Relaxed structures from a DFT study of HfCp(NMe2)3 adsorbed on amorphous SiO2 with 4.1 OH per nm²

They can include metastable forms and reference structures, such as a clean host or a free molecule. Learned potentials proposed many of the starting structures, and made any amorphous part.

A slab (C11H35HfN3O60Si29), relaxed in r2SCAN+rVV10 with the first 34 atoms held:
139
Lattice="12.0481 0 0 -0.1842 12.0409 0 0 0 35" pbc="T T F"
H 6.495 8.504 5
H 1.397 2.37 5.221
H 5.891 4.253 5.189
H 11.44 11.547 5.236
O 0.269 11.591 5.618
O 0.771 2.226 5.933
O 8.161 3.645 6.092
H 10.633 4.226 6.212
Si 6.606 3.958 6.436
Si 6.571 8.685 6.449
Si 0.771 0.764 6.654
O 7.192 10.182 6.744
H 2.94 4.14 6.884
Si 9.444 3.98 7.027
O 5.941 2.668 7.147
O 7.549 7.546 7.092
O 5.076 8.57 7.086
O 2.237 0.405 7.21
O 6.488 5.182 7.481
O 9.145 0.083 7.704
O 11.695 0.874 7.784
O 9.067 5.368 7.81
O 3.884 10.753 7.875
O 9.703 2.679 7.951
Si 7.654 6.183 7.968
Si 7.948 10.878 8
Si 3.326 0.06 8.346
Si 10.2 1.178 8.301
Si 4.285 9.267 8.312
O 8.806 9.659 8.647
O 2.967 8.441 8.835
O 6.863 11.426 9.101
O 5.329 9.28 9.562
O 2.308 11.819 9.685
Si 3.018 4.3 8.326
O 3.034 5.894 8.462
O 4.473 1.16 8.66
Si 5.365 2.512 8.668
O 4.378 3.738 8.994
O 1.793 3.604 9.128
O 7.313 6.417 9.534
Si 2.85 7.022 9.573
O 6.527 2.615 9.81
O 10.347 1.093 9.903
Si 9.186 9.462 10.215
O 1.4 6.797 10.256
O 11.714 3.276 10.524
O 10.671 9.995 10.489
Si 1.278 3.326 10.638
O 4.128 7.037 10.588
O 8.995 7.951 10.708
Si 7.107 11.494 10.706
O 9.039 3.178 10.787
Si 10.448 2.362 10.915
Si 4.969 8.4 10.914
O 7.982 0.858 11.03
Si 7.609 2.428 11.008
Si 7.66 7.062 10.97
Si 1.993 0.293 11.126
O 8.161 10.347 11.109
O 1.942 1.928 11.18
O 0.313 11.806 11.353
O 6.41 7.98 11.501
O 1.655 4.589 11.611
Si 1.142 6.143 11.727
O 5.867 11.365 11.742
Si 11.427 10.574 11.789
O 4 9.275 11.865
O 7.949 6.011 12.152
O 11.692 6.214 12.313
O 0.264 9.343 12.332
O 2.737 11.628 12.263
O 10.745 1.826 12.406
O 7.113 2.739 12.516
H 3.69 3.925 12.571
O 1.968 7.181 12.691
O 10.364 11.208 12.866
Si 3.361 10.288 12.952
H 4.454 2.53 13.351
Si 1.163 8.45 13.351
H 7.937 10.274 13.385
Si 5.948 11.294 13.393
Si 10.312 0.685 13.456
H 1.235 2.778 13.545
C 4.044 3.533 13.529
Si 8.328 6.369 13.713
O 9.71 7.231 13.696
O 8.77 0.971 13.816
Si 7.402 1.87 13.884
H 4.854 4.173 13.882
Si 11.196 6.567 13.871
O 2.285 9.494 13.88
O 7.097 10.241 13.86
O 4.541 10.74 13.947
O 6.255 0.733 14.011
H 2.394 1.502 14.026
H 6.978 8.113 14.171
C 1.971 2.479 14.298
O 7.127 7.192 14.422
O 0.149 7.785 14.417
N 2.993 3.481 14.521
O 8.608 5.009 14.555
O 11.259 0.84 14.775
H 9.605 4.95 14.764
O 11.172 5.306 14.808
H 4.137 6.768 14.79
H 7.754 3.706 15.03
H 2.522 6.122 15.07
H 11.451 0.02 15.235
H 1.374 2.318 15.213
O 7.325 2.823 15.166
C 3.404 6.541 15.575
H 0.245 4.869 15.873
H 3.094 7.487 16.041
H 4.267 1.195 16.105
H 5.882 6.417 16.441
H 11.761 2.671 16.497
Hf 2.857 3.932 16.458
N 3.945 5.609 16.562
N 0.683 4.532 16.787
C 3.967 1.794 16.953
C 11.764 3.494 17.211
H 10.758 3.923 17.231
C 5.129 6.152 17.191
H 5.744 3.081 17.261
H 1.225 6.504 17.326
H 1.898 1.083 17.385
C 2.721 1.742 17.625
C 4.752 2.793 17.577
C 0.59 5.698 17.692
H 11.606 6.058 17.728
H 4.891 7.065 17.755
H 5.567 5.431 17.879
H -0.033 3.12 18.203
C 3.999 3.341 18.646
C 2.745 2.697 18.675
H 0.909 5.42 18.698
H 4.314 4.134 19.307
H 1.949 2.89 19.378

A slab (C11H35HfN3O60Si29), relaxed in r2SCAN+rVV10 with the first 34 atoms held:
139
Lattice="12.0481 0 0 -0.1842 12.0409 0 0 0 35" pbc="T T F"
H 6.495 8.504 5
H 1.397 2.37 5.221
H 5.891 4.253 5.189
H 11.44 11.547 5.236
O 0.269 11.591 5.618
O 0.771 2.226 5.933
O 8.161 3.645 6.092
H 10.633 4.226 6.212
Si 6.606 3.958 6.436
Si 6.571 8.685 6.449
Si 0.771 0.764 6.654
O 7.192 10.182 6.744
H 2.94 4.14 6.884
Si 9.444 3.98 7.027
O 5.941 2.668 7.147
O 7.549 7.546 7.092
O 5.076 8.57 7.086
O 2.237 0.405 7.21
O 6.488 5.182 7.481
O 9.145 0.083 7.704
O 11.695 0.874 7.784
O 9.067 5.368 7.81
O 3.884 10.753 7.875
O 9.703 2.679 7.951
Si 7.654 6.183 7.968
Si 7.948 10.878 8
Si 3.326 0.06 8.346
Si 10.2 1.178 8.301
Si 4.285 9.267 8.312
O 8.806 9.659 8.647
O 2.967 8.441 8.835
O 6.863 11.426 9.101
O 5.329 9.28 9.562
O 2.308 11.819 9.685
Si 3.011 4.3 8.328
O 3.021 5.896 8.456
O 4.473 1.162 8.662
Si 5.364 2.516 8.668
O 4.373 3.74 8.989
O 1.788 3.619 9.149
O 7.323 6.422 9.536
Si 2.854 7.02 9.572
O 6.532 2.637 9.801
O 10.357 1.099 9.904
Si 9.198 9.478 10.215
O 1.413 6.785 10.28
O 10.683 10.013 10.49
O 11.732 3.269 10.58
O 4.137 7.03 10.58
Si 1.299 3.321 10.665
O 9.006 7.963 10.714
Si 7.109 11.494 10.706
O 9.048 3.179 10.793
Si 10.453 2.351 10.939
Si 4.967 8.4 10.91
O 7.965 0.868 11.014
Si 7.608 2.439 11.003
Si 7.663 7.083 10.965
Si 2.015 0.291 11.134
O 8.175 10.36 11.103
O 1.976 1.925 11.186
O 0.337 11.809 11.386
O 6.411 7.994 11.495
O 1.701 4.577 11.649
Si 1.181 6.126 11.75
O 5.872 11.339 11.74
O 3.977 9.261 11.848
Si 11.421 10.593 11.806
O 7.947 6.043 12.164
O 0.246 9.334 12.332
O 2.777 11.635 12.259
O 10.718 1.814 12.432
O 11.722 6.157 12.356
O 7.103 2.755 12.508
O 1.969 7.184 12.718
Si 3.377 10.286 12.946
O 10.358 11.22 12.872
Si 1.172 8.476 13.348
Si 5.951 11.294 13.392
Si 10.284 0.682 13.512
H 1.066 2.152 13.475
H 8.018 10.451 13.58
Si 8.28 6.438 13.718
O 9.723 7.198 13.723
O 8.7 0.91 13.76
Si 7.369 1.852 13.86
Si 11.217 6.613 13.858
O 2.286 9.514 13.876
O 7.121 10.276 13.889
O 4.568 10.684 13.943
O 6.19 0.748 13.973
H 2.607 2.792 14.058
H 7.03 8.273 14.15
C 1.543 2.681 14.309
H 1.087 3.671 14.352
O 7.139 7.342 14.395
O 0.155 7.802 14.419
H 1.551 0.085 14.576
O 8.456 5.08 14.604
O 11.053 0.788 14.899
H 9.378 4.953 14.9
O 11.196 5.354 14.864
H 7.633 3.695 15.036
H 11.857 1.323 15.169
O 7.317 2.776 15.164
H 3.04 0.68 15.325
C 1.95 0.621 15.446
H 1.987 6.356 15.407
N 1.337 1.944 15.556
H 2.774 4.796 15.619
H 11.93 5.167 15.562
H 10.775 3.2 16.115
C 2.217 5.579 16.143
H 1.723 0.015 16.324
N 0.996 5.042 16.751
H 9.725 2.037 16.908
H 2.884 6.022 16.893
H 0.128 6.954 17.044
C 10.333 2.931 17.081
Hf 1.156 3.033 17.337
H 4.312 3.279 17.338
H 9.665 3.754 17.375
C 0.367 6.046 17.611
H 3.393 0.81 17.783
H 11.491 5.649 18.032
N 11.362 2.704 18.093
C 3.554 3.009 18.06
C 3.066 1.702 18.293
H 1.028 6.338 18.438
C 2.877 3.89 18.937
H 3.024 4.957 19.006
H 10.167 1.377 19.212
C 2.076 1.775 19.299
C 10.755 2.297 19.339
H 1.505 0.945 19.687
C 1.961 3.13 19.699
H 10.067 3.067 19.716
H 11.508 2.115 20.105
H 1.284 3.52 20.444

A slab (C11H35HfN3O60Si29), relaxed in r2SCAN+rVV10 with the first 34 atoms held:
139
Lattice="12.0481 0 0 -0.1842 12.0409 0 0 0 35" pbc="T T F"
H 6.495 8.504 5
H 1.397 2.37 5.221
H 5.891 4.253 5.189
H 11.44 11.547 5.236
O 0.269 11.591 5.618
O 0.771 2.226 5.933
O 8.161 3.645 6.092
H 10.633 4.226 6.212
Si 6.606 3.958 6.436
Si 6.571 8.685 6.449
Si 0.771 0.764 6.654
O 7.192 10.182 6.744
H 2.94 4.14 6.884
Si 9.444 3.98 7.027
O 5.941 2.668 7.147
O 7.549 7.546 7.092
O 5.076 8.57 7.086
O 2.237 0.405 7.21
O 6.488 5.182 7.481
O 9.145 0.083 7.704
O 11.695 0.874 7.784
O 9.067 5.368 7.81
O 3.884 10.753 7.875
O 9.703 2.679 7.951
Si 7.654 6.183 7.968
Si 7.948 10.878 8
Si 3.326 0.06 8.346
Si 10.2 1.178 8.301
Si 4.285 9.267 8.312
O 8.806 9.659 8.647
O 2.967 8.441 8.835
O 6.863 11.426 9.101
O 5.329 9.28 9.562
O 2.308 11.819 9.685
Si 3.013 4.287 8.329
O 3.004 5.883 8.461
O 4.472 1.163 8.66
Si 5.367 2.513 8.668
O 4.383 3.743 8.991
O 1.801 3.569 9.139
O 7.323 6.417 9.537
Si 2.842 7.019 9.565
O 6.538 2.615 9.798
O 10.356 1.099 9.904
Si 9.2 9.47 10.212
O 1.386 6.794 10.253
O 10.687 9.994 10.486
O 11.736 3.275 10.58
O 4.125 7.025 10.573
Si 1.305 3.309 10.662
O 9.004 7.957 10.714
Si 7.109 11.486 10.704
O 9.045 3.174 10.787
Si 10.455 2.354 10.935
Si 4.96 8.393 10.907
O 7.964 0.856 11.048
Si 7.61 2.43 11.005
Si 7.661 7.077 10.967
Si 2.01 0.279 11.143
O 8.172 10.349 11.098
O 1.955 1.916 11.223
O 0.337 11.78 11.39
O 6.402 7.98 11.495
O 1.733 4.59 11.602
Si 1.185 6.129 11.724
O 5.864 11.314 11.724
O 3.969 9.255 11.842
Si 11.398 10.586 11.813
O 7.963 6.043 12.166
O 2.779 11.631 12.268
O 10.714 1.82 12.427
O 11.748 6.099 12.382
O 0.186 9.327 12.394
O 7.097 2.764 12.503
O 1.967 7.215 12.665
O 10.293 11.233 12.823
Si 3.375 10.276 12.948
Si 1.163 8.468 13.36
Si 5.96 11.268 13.373
Si 10.286 0.683 13.505
H 8.026 10.401 13.479
H 0.689 3.337 13.688
Si 8.298 6.413 13.725
O 9.758 7.137 13.765
O 6.211 0.723 13.943
O 8.739 1.021 13.857
Si 7.343 1.874 13.866
Si 11.252 6.554 13.889
O 2.28 9.509 13.875
O 7.149 10.267 13.859
O 4.582 10.659 13.936
H 2.383 2.911 13.999
H 7.057 8.259 14.153
H 2.062 5.507 14.374
O 7.169 7.331 14.404
O 0.198 7.735 14.442
C 1.392 2.997 14.458
O 8.431 5.038 14.593
H 1.072 1.989 14.746
O 11.23 0.661 14.786
H 9.347 4.869 14.879
O 11.195 5.296 14.903
H 7.506 3.712 15.054
O 7.164 2.8 15.159
H -0.048 4.784 15.233
H 3.343 4.749 15.306
C 2.288 5.05 15.342
H 3.42 1.73 15.543
H 11.22 1.281 15.584
N 1.412 3.915 15.609
H 3.064 12.029 15.796
H 2.17 5.821 16.103
C 3.376 0.952 16.305
H 9.266 2.44 16.398
H 10.306 3.847 16.691
H 4.353 0.931 16.808
N 11.215 1.986 17.101
C 10.041 2.853 17.056
H 10.004 0.261 17.28
N 2.301 1.192 17.254
Hf 1.084 2.807 17.328
H 11.701 0.021 17.687
C 10.874 0.726 17.76
H 0.596 5.926 17.923
H 2.002 11.24 17.94
H 9.585 2.972 18.049
H 3.14 5.074 18.172
C 2.34 0.216 18.326
C 0.929 5.071 18.492
C 2.268 4.617 18.614
H 3.31 0.227 18.846
H 10.623 0.875 18.821
H 1.56 0.405 19.068
C 0.102 4.187 19.212
H 11.078 4.254 19.306
C 2.267 3.458 19.424
H 3.132 2.874 19.697
C 0.925 3.182 19.781
H 0.584 2.358 20.391

A slab (C11H35HfN3O60Si29), relaxed in r2SCAN+rVV10 with the first 34 atoms held:
139
Lattice="12.0481 0 0 -0.1842 12.0409 0 0 0 35" pbc="T T F"
H 6.495 8.504 5
H 1.397 2.37 5.221
H 5.891 4.253 5.189
H 11.44 11.547 5.236
O 0.269 11.591 5.618
O 0.771 2.226 5.933
O 8.161 3.645 6.092
H 10.633 4.226 6.212
Si 6.606 3.958 6.436
Si 6.571 8.685 6.449
Si 0.771 0.764 6.654
O 7.192 10.182 6.744
H 2.94 4.14 6.884
Si 9.444 3.98 7.027
O 5.941 2.668 7.147
O 7.549 7.546 7.092
O 5.076 8.57 7.086
O 2.237 0.405 7.21
O 6.488 5.182 7.481
O 9.145 0.083 7.704
O 11.695 0.874 7.784
O 9.067 5.368 7.81
O 3.884 10.753 7.875
O 9.703 2.679 7.951
Si 7.654 6.183 7.968
Si 7.948 10.878 8
Si 3.326 0.06 8.346
Si 10.2 1.178 8.301
Si 4.285 9.267 8.312
O 8.806 9.659 8.647
O 2.967 8.441 8.835
O 6.863 11.426 9.101
O 5.329 9.28 9.562
O 2.308 11.819 9.685
Si 3.007 4.296 8.329
O 2.995 5.89 8.473
O 4.472 1.165 8.662
Si 5.365 2.519 8.674
O 4.375 3.747 8.988
O 1.79 3.589 9.138
O 7.315 6.414 9.536
Si 2.839 7.025 9.579
O 6.511 2.638 9.836
O 10.349 1.087 9.9
Si 9.194 9.469 10.214
O 1.39 6.81 10.283
O 11.703 3.279 10.54
O 10.689 9.97 10.49
Si 1.268 3.312 10.646
O 4.121 7.034 10.586
O 8.993 7.956 10.708
Si 7.113 11.494 10.707
O 9.04 3.183 10.771
Si 10.44 2.352 10.915
Si 4.956 8.404 10.911
O 7.97 0.868 11.015
Si 7.612 2.437 11.021
Si 7.648 7.082 10.964
Si 1.999 0.282 11.132
O 8.187 10.367 11.103
O 1.909 1.913 11.194
O 0.329 11.77 11.343
O 6.4 7.997 11.488
O 1.651 4.579 11.621
Si 1.148 6.131 11.741
O 5.878 11.348 11.745
O 3.97 9.273 11.846
Si 11.456 10.539 11.789
O 7.93 6.059 12.175
O 0.285 9.289 12.312
O 2.746 11.63 12.27
O 10.718 1.799 12.402
O 11.694 6.163 12.36
H 4.711 2.651 12.458
O 7.192 2.742 12.557
O 1.968 7.147 12.727
H 3.096 3.184 12.926
O 10.431 11.172 12.891
Si 3.368 10.288 12.953
H 5.799 4.831 13.206
C 4.022 2.746 13.311
H 4.113 5.342 13.283
Si 1.188 8.445 13.364
Si 5.961 11.298 13.398
Si 10.33 0.638 13.462
H 3.806 1.741 13.678
Si 8.223 6.503 13.729
O 9.684 7.237 13.732
H 8.025 10.48 13.67
O 8.761 0.825 13.766
Si 7.46 1.821 13.896
C 4.926 4.882 13.87
Si 11.17 6.639 13.851
O 2.299 9.488 13.885
O 7.113 10.255 13.887
O 4.567 10.706 13.933
O 6.266 0.736 14.002
H 7.031 8.394 14.125
H 2.198 5.178 14.33
N 4.575 3.567 14.368
O 7.091 7.452 14.351
O 0.146 7.784 14.419
H 1.131 2.724 14.622
O 8.324 5.169 14.654
H 5.171 5.573 14.683
O 11.247 0.777 14.791
O 11.049 5.376 14.865
H 9.235 4.993 14.951
H 7.619 3.663 15.099
H 11.856 4.905 15.137
O 7.63 2.695 15.221
C 1.948 4.701 15.265
H 11.067 1.515 15.377
C 1.381 3.407 15.423
H 1.919 0.687 15.648
H 2.952 11.456 15.765
Hf 3.81 3.311 16.248
C 2.727 0.298 16.269
H 6.377 5.271 16.42
N 3.763 1.286 16.488
H 5.111 11.875 16.515
C 2.196 5.233 16.552
C 1.291 3.146 16.814
H 2.63 6.198 16.767
C 4.917 0.665 17.125
H 5.732 1.382 17.247
H 2.102 11.985 17.216
H 0.933 2.234 17.267
C 1.789 4.27 17.507
C 6.262 4.938 17.452
N 5.167 4.006 17.586
H 7.215 4.48 17.756
H 4.664 0.255 18.116
H 6.115 5.832 18.076
H 1.855 4.376 18.579
C 4.975 3.603 18.964
H 4.152 2.885 19.054
H 5.873 3.111 19.366
H 4.747 4.459 19.617

A slab (C11H35HfN3O60Si29), relaxed in r2SCAN+rVV10 with the first 34 atoms held:
139
Lattice="12.0481 0 0 -0.1842 12.0409 0 0 0 35" pbc="T T F"
H 6.495 8.504 5
H 1.397 2.37 5.221
H 5.891 4.253 5.189
H 11.44 11.547 5.236
O 0.269 11.591 5.618
O 0.771 2.226 5.933
O 8.161 3.645 6.092
H 10.633 4.226 6.212
Si 6.606 3.958 6.436
Si 6.571 8.685 6.449
Si 0.771 0.764 6.654
O 7.192 10.182 6.744
H 2.94 4.14 6.884
Si 9.444 3.98 7.027
O 5.941 2.668 7.147
O 7.549 7.546 7.092
O 5.076 8.57 7.086
O 2.237 0.405 7.21
O 6.488 5.182 7.481
O 9.145 0.083 7.704
O 11.695 0.874 7.784
O 9.067 5.368 7.81
O 3.884 10.753 7.875
O 9.703 2.679 7.951
Si 7.654 6.183 7.968
Si 7.948 10.878 8
Si 3.326 0.06 8.346
Si 10.2 1.178 8.301
Si 4.285 9.267 8.312
O 8.806 9.659 8.647
O 2.967 8.441 8.835
O 6.863 11.426 9.101
O 5.329 9.28 9.562
O 2.308 11.819 9.685
Si 3.026 4.278 8.32
O 3.038 5.875 8.442
O 4.472 1.16 8.657
Si 5.366 2.508 8.662
O 4.389 3.739 8.996
O 1.813 3.54 9.105
O 7.339 6.401 9.547
Si 2.852 7.011 9.539
O 6.538 2.611 9.781
O 10.347 1.097 9.903
O 1.373 6.788 10.169
Si 9.171 9.49 10.226
O 11.742 3.266 10.517
O 10.637 10.045 10.534
Si 1.307 3.287 10.625
O 4.116 7.021 10.572
O 9.044 3.199 10.711
O 9.013 7.966 10.699
Si 7.083 11.504 10.711
Si 10.449 2.379 10.899
Si 4.971 8.38 10.909
Si 7.625 2.445 10.97
Si 7.695 7.067 10.974
Si 1.981 0.263 11.138
O 7.962 0.868 11.051
O 8.108 10.334 11.105
O 1.956 1.905 11.218
O 0.295 11.806 11.374
O 1.736 4.584 11.537
O 6.402 7.925 11.507
Si 1.133 6.104 11.616
O 5.817 11.391 11.723
O 4.012 9.231 11.886
Si 11.354 10.633 11.858
O 8.066 6.057 12.185
O 11.682 6.06 12.215
O 2.706 11.562 12.261
O 10.668 1.906 12.41
O 0.133 9.367 12.443
O 7.134 2.834 12.462
O 1.891 7.172 12.608
O 10.292 11.319 12.886
H 4.27 4.255 12.954
Si 3.332 10.234 12.964
Si 1.07 8.407 13.345
H 2.897 3.232 13.415
Si 5.877 11.397 13.376
Si 10.3 0.79 13.53
Si 8.46 6.506 13.704
Si 7.362 1.962 13.837
C 3.682 3.877 13.799
H 7.684 8.698 13.805
H 7.983 10.799 13.814
O 6.164 0.867 13.92
O 8.72 1.054 13.869
H 2.548 5.55 13.939
Si 11.52 6.119 13.867
O 8.434 8.097 13.931
O 2.255 9.399 13.865
O 7.088 10.451 13.91
O 4.513 10.744 13.936
O 9.937 6.036 14.142
H 4.846 6.136 14.189
O 0.088 7.593 14.354
H 4.331 3.296 14.452
O 0.272 4.931 14.552
N 3.102 4.988 14.579
H 1.58 1.763 14.668
O 7.398 5.703 14.675
O 11.261 0.871 14.785
H 3.259 1.234 14.861
H 7.301 3.924 14.879
C 4.207 5.848 15.029
O 7.25 2.971 15.08
H 11.497 1.718 15.338
C 2.345 1.504 15.408
H 10.192 3.927 15.426
H 3.828 6.747 15.51
H 7.4 6.013 15.585
H 4.819 5.289 15.738
H 1.983 0.601 15.921
Hf 1.311 4.185 16.151
H 9.601 2.512 16.308
N 2.583 2.593 16.345
C 10.317 3.343 16.337
N 11.686 2.845 16.446
H 2.065 7.262 16.51
H 4.616 2.078 16.607
H 11.593 6.641 17.078
C 3.706 2.268 17.196
H 10.028 3.977 17.191
C 1.756 6.453 17.154
H 11.09 1.063 17.419
C 0.417 6.136 17.465
C 11.752 1.922 17.582
H 0.721 1.555 17.716
H 3.514 1.357 17.784
C 2.594 5.535 17.834
H 3.672 5.514 17.803
H 3.923 3.078 17.892
C 0.423 5.021 18.333
H 11.435 2.398 18.522
C 1.768 4.652 18.566
H 11.601 4.533 18.741
H 2.097 3.823 19.175
